Relaxed structures from a DFT study of interstitial O in amorphous In-Ga-Zn oxide (In:Ga:Zn = 3:1:1)

They can include metastable forms and reference structures, such as a clean host or a free molecule. Learned potentials proposed many of the starting structures, and made any amorphous part.

A periodic cell (Ga14In42O99Zn14, charge -2), relaxed in r2SCAN:
169
Lattice="13.011 0 0 0 13.011 0 0 0 13.011" pbc="T T T"
Zn 1.032 8.121 0.204
O 5.121 9.737 0.166
In 6.136 0.793 0.436
In 1.315 2.87 0.46
O 12.494 9.376 0.478
O 2.559 4.647 0.708
In 8.856 11.381 0.732
In 11.14 3.356 0.91
Zn 6.63 8.689 0.908
Ga 3.62 10.762 0.893
O 12.77 0.261 1.01
In 4.316 3.422 1.089
O 6.116 5.113 1.097
In 0.195 11.266 1.215
In 7.522 3.526 1.34
Zn 10.806 8.775 1.292
O 2.187 11.839 1.433
O 10.037 1.611 1.543
O 9.421 4.548 1.509
O 8.219 9.6 1.556
O 4.837 12.315 1.55
O 7.665 12.819 1.708
O 5.872 2.272 1.822
O 10.72 11.323 1.754
O 12.918 3.116 1.936
O 2.621 2.135 2.026
O 1.198 7.508 2.01
Zn 11.285 0.287 2.167
In 2.411 5.867 2.448
O 3.478 9.818 2.589
In 3.141 0.196 2.662
Ga 5.553 5.99 2.732
O 4.04 7.101 2.71
O 6.418 7.79 2.676
Zn 8.777 1.195 2.933
O 4.166 4.511 2.909
O 10.397 8.662 3.148
O 0.065 10.438 3.153
In 6.254 12.161 3.23
O 7.934 3.094 3.308
Ga 4.808 8.738 3.314
In 1.697 9.043 3.422
In 8.083 8.85 3.62
In 1.187 2.639 3.653
O 11.478 5.259 3.837
O 6.086 10.181 3.838
In 10.906 10.659 3.754
In 9.607 4.319 3.916
O 1.559 4.662 3.908
O 11.701 12.756 4.013
O 8.846 6.409 4.064
Zn 10.683 7.032 4.089
O 4.662 0.21 4.15
O 1.627 0.493 4.225
O 8.904 10.707 4.339
O 7.742 0.266 4.411
O 9.927 2.2 4.527
O 6.022 5.45 4.454
O 1.443 7.463 4.854
In 0.485 11.825 4.861
In 4.369 4.237 4.958
In 0.17 5.72 5.008
O 4.327 8.56 5.131
In 7.695 2.226 5.229
O 3.079 2.537 5.296
O 1.575 10.139 5.345
O 0 2.493 5.508
In 11.313 1.109 5.584
Ga 4.418 1.212 5.63
In 7.532 6.162 5.697
O 11.821 7.33 5.712
O 7.365 8.352 5.654
Ga 8.338 11.838 5.667
O 8.465 4.161 5.836
O 11.772 10.563 5.777
O 5.667 2.585 5.974
In 5.671 9.834 6.019
In 2.987 7.556 6.334
In 0.095 8.928 6.255
O 6.59 11.733 6.306
In 1.642 1.326 6.423
O 3.565 5.495 6.401
O 9.859 12.703 6.425
O 0.078 12.963 6.775
O 3.476 0.349 6.984
O 0.637 5.199 6.976
O 10.872 4.747 7.077
O 8.911 10.522 7.239
O 8.006 1.973 7.33
Ga 9.434 3.608 7.338
Ga 10.692 10.925 7.266
O 8.947 6.714 7.37
O 10.781 2.175 7.488
In 12.497 3.531 7.487
O 6.501 5.406 7.458
In 11.049 6.716 7.547
O 1.377 8.088 7.621
O 4.018 10.352 7.615
In 8.264 8.654 7.656
In 2.454 4.554 7.881
O 11.265 9.041 7.866
In 6.419 3.319 7.96
O 1.426 2.685 8.062
O 4.247 7.506 8.078
O 6.393 9.449 8.085
Zn 6.695 11.407 8.22
In 9.454 0.708 8.297
Ga 3.591 12.024 8.298
Ga 5.033 5.915 8.495
O 4.457 4.104 8.723
Zn 0.002 12.576 8.741
O 10.987 11.963 8.827
O 8.491 4.021 8.9
Ga 4.628 9.122 8.919
O 1.93 11.986 9.186
O 8.012 12.454 9.217
In 8.029 5.979 9.34
O 5.199 12.195 9.32
O 11.883 6.886 9.525
O 12.33 3.735 9.619
O 2.251 5.734 9.6
In 1.432 7.685 9.638
Ga 11.546 8.738 9.639
O 8.79 7.895 9.669
O 6.308 2.448 9.934
Zn 6.495 0.544 9.992
O 6.073 6.313 9.964
O 12.714 0.89 10.142
O 3.288 1.779 10.089
O 2.986 9.025 10.143
In 1.267 2.343 10.178
O 9.469 1.635 10.252
Zn 11.242 2.329 10.335
O 0.178 9.358 10.267
In 9.437 11.612 10.492
O 5.419 9.217 10.616
Ga 4.623 2.871 10.692
Zn 8.15 3.101 10.795
O 10.478 9.758 10.771
In 1.923 10.757 10.926
In 12.575 5.338 10.983
O 8.086 5.029 11.441
In 5.752 11.046 11.47
O 1.154 3.945 11.587
In 8.67 8.617 11.588
Zn 3.277 0.544 11.722
O 4.553 4.372 11.732
In 2.704 5.489 11.716
O 0.964 6.85 11.692
Ga 4 8.707 11.846
Zn 12.05 10.154 11.804
O 7.978 10.541 11.767
O 6.652 12.831 11.757
O 0.234 11.658 11.922
O 3.662 11.695 11.888
In 6.012 5.929 12.03
Ga 12.759 0.484 12.148
O 1.481 1.284 12.136
O 11.534 1.999 12.274
O 4.124 6.959 12.266
O 10.032 12.409 12.272
O 11.183 4.895 12.433
Zn 9.569 1.252 12.52
O 4.522 1.876 12.463
O 7.918 2.314 12.661
O 7.401 7.362 12.7
O 2.453 9.486 12.734
O 10.175 7.766 12.803
In 9.361 5.887 12.892

A periodic cell (Ga14In42O99Zn14, charge -2), relaxed in HSE06:
169
Lattice="13.011 0 0 0 13.011 0 0 0 13.011" pbc="T T T"
Zn 1.032 8.113 0.199
O 5.108 9.746 0.16
In 6.131 0.793 0.452
In 1.342 2.901 0.461
O 12.491 9.377 0.475
O 2.596 4.65 0.707
In 8.83 11.385 0.733
In 11.149 3.326 0.898
Zn 6.62 8.686 0.911
Ga 3.618 10.753 0.903
O 12.758 0.207 0.998
In 4.325 3.42 1.135
O 6.122 5.112 1.107
In 0.219 11.241 1.207
In 7.536 3.538 1.341
Zn 10.785 8.803 1.298
O 9.445 4.526 1.475
O 2.194 11.826 1.454
O 10.047 1.592 1.55
O 8.189 9.625 1.565
O 4.826 12.326 1.564
O 7.645 12.815 1.716
O 5.894 2.283 1.815
O 10.684 11.288 1.76
O 12.925 3.088 1.911
O 2.622 2.136 2.034
O 1.224 7.511 2.007
Zn 11.28 0.244 2.155
In 2.424 5.869 2.446
O 3.468 9.793 2.591
In 3.128 0.2 2.669
Ga 5.564 5.989 2.744
O 4.05 7.087 2.727
O 6.413 7.807 2.693
Zn 8.767 1.208 2.935
O 4.168 4.51 2.932
O 0.059 10.439 3.144
O 10.367 8.662 3.162
In 6.237 12.179 3.242
O 7.954 3.098 3.306
Ga 4.799 8.732 3.331
In 1.682 9.043 3.423
In 1.177 2.645 3.649
In 8.056 8.911 3.617
O 6.075 10.202 3.844
In 10.905 10.65 3.76
In 9.623 4.303 3.937
O 1.52 4.667 3.861
O 11.48 5.254 3.869
O 11.691 12.745 4.022
O 4.648 0.224 4.15
O 8.858 6.342 4.074
Zn 10.665 7.027 4.102
O 1.616 0.496 4.218
O 8.912 10.727 4.348
O 7.725 0.28 4.42
O 9.923 2.193 4.539
O 6.029 5.448 4.46
O 1.44 7.471 4.852
In 0.474 11.831 4.86
In 4.386 4.242 4.972
In 0.178 5.729 5.003
O 4.33 8.571 5.147
In 7.703 2.235 5.238
O 3.077 2.549 5.297
O 1.543 10.141 5.333
O 13.006 2.481 5.503
In 11.308 1.105 5.585
Ga 4.409 1.228 5.627
O 7.38 8.351 5.634
In 7.546 6.156 5.689
O 11.826 7.329 5.726
Ga 8.34 11.853 5.669
O 8.48 4.149 5.849
O 11.768 10.558 5.781
O 5.67 2.588 5.971
In 5.684 9.832 6.019
In 2.986 7.556 6.326
In 0.091 8.927 6.259
O 6.602 11.717 6.309
In 1.639 1.34 6.417
O 3.527 5.503 6.364
O 9.852 12.709 6.439
O 0.091 12.968 6.767
O 0.635 5.172 6.949
O 3.468 0.359 6.976
O 10.867 4.744 7.159
O 8.918 10.512 7.244
O 7.999 1.98 7.34
Ga 10.691 10.92 7.272
Ga 9.428 3.602 7.359
O 6.506 5.412 7.437
O 8.948 6.73 7.37
O 10.781 2.171 7.486
In 12.498 3.528 7.492
In 11.041 6.72 7.546
O 1.38 8.085 7.612
In 8.261 8.655 7.645
O 4.033 10.363 7.612
In 2.454 4.566 7.868
O 11.277 9.041 7.87
In 6.413 3.332 7.962
O 1.433 2.695 8.057
O 4.239 7.5 8.079
O 6.394 9.437 8.07
Zn 6.694 11.403 8.223
In 9.447 0.711 8.301
Ga 3.597 12.032 8.287
Ga 5.052 5.922 8.486
O 4.456 4.13 8.669
Zn 0.012 12.578 8.737
O 10.984 11.959 8.829
O 8.461 4.033 8.899
Ga 4.622 9.123 8.906
O 1.942 11.971 9.177
O 8.026 12.447 9.227
In 8.036 5.988 9.339
O 5.203 12.206 9.304
O 11.864 6.876 9.525
O 12.366 3.719 9.627
O 2.221 5.728 9.59
In 1.444 7.687 9.627
Ga 11.55 8.727 9.638
O 8.774 7.9 9.665
O 6.295 2.446 9.93
Zn 6.504 0.537 9.997
O 6.089 6.3 9.956
O 12.752 0.892 10.147
O 3.286 1.803 10.117
O 2.978 9.026 10.137
O 9.477 1.657 10.233
In 1.276 2.362 10.178
Zn 11.265 2.309 10.337
O 0.182 9.338 10.262
In 9.434 11.581 10.49
O 5.393 9.248 10.603
Ga 4.638 2.852 10.738
Zn 8.149 3.112 10.793
O 10.484 9.744 10.773
In 1.937 10.759 10.916
In 12.603 5.333 10.969
O 8.115 5.056 11.44
In 5.738 11.049 11.481
O 1.179 3.953 11.591
In 8.651 8.604 11.582
Zn 3.269 0.557 11.743
O 4.566 4.39 11.703
In 2.719 5.489 11.7
O 0.974 6.841 11.682
Ga 3.994 8.714 11.838
Zn 12.072 10.149 11.789
O 7.969 10.525 11.755
O 6.615 12.831 11.773
O 0.255 11.654 11.905
O 3.653 11.704 11.882
In 6.013 5.936 12.024
Ga 12.786 0.481 12.151
O 1.481 1.308 12.157
O 4.124 6.964 12.235
O 11.53 1.969 12.276
O 9.977 12.396 12.267
O 11.227 4.879 12.425
Zn 9.564 1.247 12.517
O 4.523 1.892 12.491
O 7.926 2.331 12.664
O 7.355 7.389 12.675
O 2.454 9.49 12.727
O 10.128 7.763 12.828
In 9.417 5.859 12.871
